Relaxed structures from a DFT study of the Co adatom on Si-terminated fluorite CoSi2(311)

They can include metastable forms and reference structures, such as a clean host or a free molecule. Learned potentials proposed many of the starting structures, and made any amorphous part.

A slab (Co26Si60, net moment 0.7 μB), relaxed in r2SCAN with the first 35 atoms held:
86
Lattice="9.3966 -6.233 0 9.3966 6.233 0 0 0 24" pbc="T T F"
Si 1.879 0.567 6.5
Si 5.638 0.567 6.5
Si 9.397 0.567 6.5
Si 13.155 0.567 6.5
Si 16.914 0.567 6.5
Si 3.759 -1.133 7.301
Si 7.517 -1.133 7.301
Si 11.276 -1.133 7.301
Si 15.035 -1.133 7.301
Si 9.397 5.1 7.301
Co 9.397 -5.1 7.702
Co 3.759 1.133 7.702
Co 7.517 1.133 7.702
Co 11.276 1.133 7.702
Co 15.035 1.133 7.702
Si 5.638 -2.833 8.103
Si 9.397 -2.833 8.103
Si 13.155 -2.833 8.103
Si 7.517 3.4 8.103
Si 11.276 3.4 8.103
Si 7.517 -4.533 8.904
Si 11.276 -4.533 8.904
Si 5.638 1.7 8.904
Si 9.397 1.7 8.904
Si 13.155 1.7 8.904
Co 3.759 -2.267 9.305
Co 7.517 -2.267 9.305
Co 11.276 -2.267 9.305
Co 15.035 -2.267 9.305
Co 9.397 3.966 9.305
Si 0 0 9.705
Si 3.759 0 9.705
Si 7.517 0 9.705
Si 11.276 0 9.705
Si 15.035 0 9.705
Si 5.637 -1.698 10.519
Si 9.395 -1.702 10.498
Si 13.153 -1.707 10.489
Si 7.524 4.539 10.491
Si 11.276 4.539 10.495
Co 1.877 0.566 10.885
Co 5.63 0.562 10.919
Co 9.389 0.555 10.915
Co 13.16 0.573 10.899
Co 16.924 0.58 10.91
Si 7.513 -3.383 11.326
Si 11.272 -3.4 11.293
Si 5.634 2.824 11.291
Si 9.39 2.821 11.287
Si 13.169 2.839 11.315
Si 9.42 -5.092 12.112
Si 3.732 1.129 12.108
Si 7.5 1.124 12.137
Si 11.27 1.091 12.119
Si 15.049 1.139 12.096
Co 9.403 -2.792 12.52
Co 13.127 -2.807 12.508
Co 7.549 3.401 12.492
Co 11.261 3.357 12.46
Co 5.634 -2.807 12.566
Si 13.157 -0.522 12.848
Si 1.869 -0.59 12.869
Si 16.987 -0.557 12.887
Si 5.589 -0.531 12.936
Si 9.38 -0.536 12.921
Si 15.105 -2.219 13.564
Si 3.715 -2.237 13.743
Si 7.524 -2.192 13.765
Si 11.233 -2.231 13.804
Si 9.414 3.986 13.758
Co 0.048 0.021 14.13
Co 3.681 -0.007 14.115
Co 15.07 -0.009 14.104
Co 11.31 0.006 14.207
Co 7.473 0.075 14.214
Si 9.385 -3.987 14.404
Si 3.69 2.193 14.445
Si 15.082 2.207 14.428
Si 11.284 2.254 14.403
Si 7.466 2.349 14.51
Co 13.286 -1.794 14.842
Si 16.961 0.637 15.106
Si 5.52 0.625 15.238
Si 9.387 0.58 15.158
Si 13.211 0.595 15.22
Si 5.586 3.024 15.895
